Relaxed structures: P4/nmm AgLaOS(001) on Fm-3m Li3Sb(100)

5 cells of AgLaOS(001) on 4 of Li3Sb(100), with [120] along [011]; the film is strained by +1.8% and +1.8% in the plane and −2.1% along its normal. The learned potential PET-MAD placed the film on the substrate, for up to three pairs of terminations. DFT then relaxed up to 6 Å on each side of the interface, with the rest of the substrate held and the rest of the film rigid, and the same atoms of each slab alone.

The interface (20 Ag, 20 La, 84 Li, 20 O, 20 S and 28 Sb atoms), relaxed in r2SCAN+rVV10:
192
Lattice="9.2287 0 0 0 9.2287 0 0 0 53.76" pbc="T T F"
Li 0.005 2.277 6.828
Li 4.619 2.277 6.828
Li 0.005 6.891 6.828
Li 4.619 6.891 6.828
Sb 2.309 2.324 8.209
Sb 6.924 2.324 8.209
Sb 2.309 6.938 8.209
Sb 6.924 6.938 8.209
Li 0.004 4.6 8.517
Li 4.619 4.6 8.517
Li 0.004 9.214 8.517
Li 4.619 9.214 8.517
Li 2.311 0.008 9.865
Li 6.925 0.008 9.865
Li 0.002 2.304 9.903
Li 4.616 2.304 9.903
Li 2.311 4.622 9.865
Li 6.925 4.622 9.865
Li 0.002 6.919 9.903
Li 4.616 6.919 9.903
Sb 4.612 0 11.508
Sb 9.226 0 11.508
Li 2.309 2.307 11.485
Li 6.923 2.307 11.485
Sb 4.612 4.614 11.508
Sb 9.226 4.614 11.508
Li 2.309 6.921 11.485
Li 6.923 6.921 11.485
Li 2.307 0 13.094
Li 6.921 0 13.094
Li 0 2.307 13.094
Li 4.614 2.307 13.094
Li 2.307 4.614 13.094
Li 6.921 4.614 13.094
Li 0 6.921 13.094
Li 4.614 6.921 13.094
Li 0 0 14.725
Li 4.614 0 14.725
Sb 2.307 2.307 14.725
Sb 6.921 2.307 14.725
Li 0 4.614 14.725
Li 4.614 4.614 14.725
Sb 2.307 6.921 14.725
Sb 6.921 6.921 14.725
Li 2.307 0 16.356
Li 6.921 0 16.356
Li 0 2.307 16.356
Li 4.614 2.307 16.356
Li 2.307 4.614 16.356
Li 6.921 4.614 16.356
Li 0 6.921 16.356
Li 4.614 6.921 16.356
Sb 0 0 17.988
Sb 4.614 0 17.988
Li 2.307 2.307 17.988
Li 6.921 2.307 17.988
Sb 0 4.614 17.988
Sb 4.614 4.614 17.988
Li 2.307 6.921 17.988
Li 6.921 6.921 17.988
Li 2.307 0 19.619
Li 6.921 0 19.619
Li 0 2.307 19.619
Li 4.614 2.307 19.619
Li 2.307 4.614 19.619
Li 6.921 4.614 19.619
Li 0 6.921 19.619
Li 4.614 6.921 19.619
Li 0 0 21.251
Li 4.614 0 21.251
Sb 2.307 2.307 21.251
Sb 6.921 2.307 21.251
Li 0 4.614 21.251
Li 4.614 4.614 21.251
Sb 2.307 6.921 21.251
Sb 6.921 6.921 21.251
Li 2.307 0 22.882
Li 6.921 0 22.882
Li 0 2.307 22.882
Li 4.614 2.307 22.882
Li 2.307 4.614 22.882
Li 6.921 4.614 22.882
Li 0 6.921 22.882
Li 4.614 6.921 22.882
Sb 0 0.01 24.474
Sb 4.621 0.007 24.541
Li 2.346 2.202 24.469
Li 7.006 2.373 24.48
Sb 4.604 4.595 24.503
Sb 9.196 4.6 24.476
Li 2.292 6.915 24.507
Li 6.914 7.003 24.484
Li 2.218 4.552 26.049
Li 4.718 2.349 26.139
Li 0.004 6.884 26.122
Li 4.592 6.857 26.069
Li 7.056 0.108 26.188
Li 6.929 4.673 26.157
Li 2.151 9.155 26.211
Li 0.068 2.292 26.256
Li 4.537 9.136 27.46
Sb 2.306 6.784 27.657
Sb 6.877 6.999 27.702
Sb 2.447 2.22 27.762
Sb 7.024 2.517 27.791
Li 4.336 4.651 27.832
Li 0.459 4.552 28.543
Li 0.128 8.406 28.651
Ag 6.804 0.166 29.109
Ag 2.591 0.026 29.442
Li 4.9 2.123 29.404
Ag 6.71 4.67 29.4
Ag 4.716 7.217 29.496
Li 9.15 2.057 29.758
Li 2.003 6.135 30.221
Ag 2.655 3.077 30.343
Li 7.576 7.161 30.302
S 0.631 4.321 31.037
S 8.649 9.188 30.987
S 3.067 7.773 31.472
S 6.438 5.758 31.643
S 4.624 2.231 31.657
La 7.424 3.128 33.017
La 5.598 8.617 33.028
La 1.976 1.196 33.057
La 3.837 4.919 33.071
La 0.077 6.759 33.079
O 0.083 2.154 34.144
O 6.563 1.232 34.198
O 1.932 5.84 34.211
O 7.48 7.714 34.226
O 1.012 8.615 34.23
O 3.778 0.3 34.285
O 2.832 3.084 34.252
O 5.633 4.004 34.313
O 8.398 4.911 34.253
O 4.707 6.784 34.275
La 8.395 0.311 35.439
La 4.704 2.156 35.439
La 1.012 4.002 35.439
La 6.55 5.848 35.439
La 2.858 7.694 35.439
S 1.932 1.233 36.952
S 7.469 3.079 36.952
S 3.777 4.924 36.952
S 0.086 6.77 36.952
S 5.623 8.616 36.952
Ag 3.781 0.311 38.65
Ag 0.09 2.156 38.65
Ag 5.627 4.002 38.65
Ag 1.936 5.848 38.65
Ag 7.473 7.694 38.65
Ag 6.549 1.235 38.651
Ag 2.858 3.081 38.651
Ag 8.395 4.927 38.651
Ag 4.704 6.772 38.651
Ag 1.012 8.618 38.651
S 8.393 0.31 40.351
S 4.702 2.156 40.351
S 1.01 4.002 40.351
S 6.548 5.848 40.351
S 2.856 7.693 40.351
La 1.934 1.232 41.869
La 7.472 3.078 41.869
La 3.78 4.923 41.869
La 0.089 6.769 41.869
La 5.626 8.615 41.869
O 3.777 0.308 43.09
O 6.547 1.23 43.06
O 0.086 2.154 43.09
O 2.855 3.076 43.06
O 5.623 4 43.09
O 8.393 4.922 43.06
O 1.932 5.846 43.09
O 4.701 6.768 43.06
O 7.469 7.691 43.09
O 1.01 8.614 43.06
La 8.395 0.31 44.238
La 4.703 2.155 44.238
La 1.012 4.001 44.238
La 6.549 5.847 44.238
La 2.857 7.693 44.238
S 1.922 1.227 45.887
S 7.459 3.073 45.887
S 3.768 4.918 45.887
S 0.076 6.764 45.887
S 5.614 8.61 45.887
Ag 3.771 0.309 47.015
Ag 0.079 2.155 47.015
Ag 5.617 4.001 47.015
Ag 1.925 5.847 47.015
Ag 7.462 7.692 47.015

The strained slab of P4/nmm AgLaOS(001) alone (20 Ag, 20 La, 20 O and 20 S atoms), relaxed in r2SCAN+rVV10:
80
Lattice="9.2287 0 0 0 9.2287 0 0 0 32" pbc="T T F"
S 4.867 2.077 6.981
Ag 3.812 0.265 8.084
Ag 3.121 3.099 8.172
Ag 6.642 1.245 8.274
Ag 8.537 4.692 8.384
Ag 4.687 6.69 8.405
S 1.307 3.929 9.431
S 6.596 5.661 9.377
S 2.781 7.794 9.389
S 8.311 0.364 9.678
La 1.85 1.216 11.016
La 0.067 6.817 10.994
La 7.511 3.06 11.075
La 3.746 4.963 11.076
La 5.67 8.594 11.063
O 3.782 0.337 12.178
O 2.862 3.073 12.195
O 5.61 3.977 12.201
O 8.418 4.937 12.21
O 1.93 5.885 12.239
O 0.995 8.616 12.246
O 6.507 1.249 12.26
O 0.092 2.175 12.304
O 4.711 6.772 12.254
O 7.467 7.669 12.279
La 8.39 0.316 13.434
La 4.698 2.162 13.434
La 1.007 4.008 13.434
La 6.544 5.854 13.434
La 2.852 7.699 13.434
S 1.926 1.238 14.948
S 7.463 3.084 14.948
S 3.772 4.93 14.948
S 0.08 6.776 14.948
S 5.617 8.621 14.948
Ag 3.776 0.316 16.645
Ag 6.544 1.241 16.646
Ag 0.084 2.162 16.645
Ag 2.852 3.086 16.646
Ag 5.621 4.008 16.645
Ag 8.389 4.932 16.646
Ag 1.93 5.854 16.645
Ag 4.698 6.778 16.646
Ag 7.467 7.699 16.645
Ag 1.006 8.624 16.646
S 8.387 0.316 18.346
S 4.696 2.162 18.346
S 1.005 4.007 18.346
S 6.542 5.853 18.346
S 2.85 7.699 18.346
La 1.929 1.238 19.864
La 7.466 3.083 19.864
La 3.774 4.929 19.864
La 0.083 6.775 19.864
La 5.62 8.62 19.864
O 3.772 0.314 21.085
O 6.541 1.236 21.055
O 0.08 2.16 21.085
O 2.85 3.082 21.055
O 5.617 4.005 21.085
O 8.387 4.928 21.055
O 1.926 5.851 21.085
O 4.695 6.773 21.055
O 7.463 7.697 21.085
O 1.004 8.619 21.055
La 8.389 0.315 22.233
La 4.698 2.161 22.233
La 1.006 4.007 22.233
La 6.543 5.853 22.233
La 2.852 7.698 22.233
S 1.916 1.233 23.882
S 7.453 3.078 23.882
S 3.762 4.924 23.882
S 0.07 6.77 23.882
S 5.608 8.616 23.882
Ag 3.765 0.315 25.01
Ag 0.074 2.161 25.01
Ag 5.611 4.006 25.01
Ag 1.919 5.852 25.01
Ag 7.457 7.698 25.01
